Relaxed point defects in Nd2NiSb2 (P63mc)

Each is one defect in a periodic cell, named by the atoms that it adds and removes. Nearby atoms may have rearranged, and its site needn't be the most stable one. Unless it was free, the lattice is the bulk crystal's, which may come from another functional.

One interstitial N atom (NNd12Ni6Sb12), relaxed in r2SCAN+rVV10 with the lattice free:
31
Lattice="-6.6224 -3.8235 0 6.6224 -3.8235 0 0 -0.0001 15.6542" pbc="T T T"
Sb -2.173 -6.328 1.954
Sb -4.336 -2.583 1.954
Sb -0.011 -2.583 1.954
Ni -6.588 -3.831 2.116
Ni 2.242 -3.831 2.116
Ni -2.173 -3.831 2.476
Nd 0.162 -5.179 3.996
Nd 4.449 -4.958 3.996
Nd 2.114 -1.356 3.996
Sb -2.173 -3.831 5.438
Sb -6.588 -3.831 5.966
Sb 2.242 -3.831 5.966
Nd -2.173 -6.171 7.699
Nd -4.2 -2.661 7.699
Nd -0.147 -2.661 7.699
N -2.173 -3.831 7.785
Ni -6.588 -3.831 9.612
Ni 2.242 -3.831 9.612
Ni -2.173 -3.831 9.725
Sb 0.099 -5.143 9.908
Sb 4.449 -5.031 9.908
Sb 2.177 -1.32 9.908
Nd -2.173 -6.345 11.869
Nd -4.351 -2.574 11.869
Nd 0.004 -2.574 11.869
Sb -6.588 -3.831 13.745
Sb 2.242 -3.831 13.745
Sb -2.173 -3.831 13.784
Nd 0.049 -5.114 15.603
Nd -2.173 -1.266 15.603
Nd 2.227 -1.291 15.603
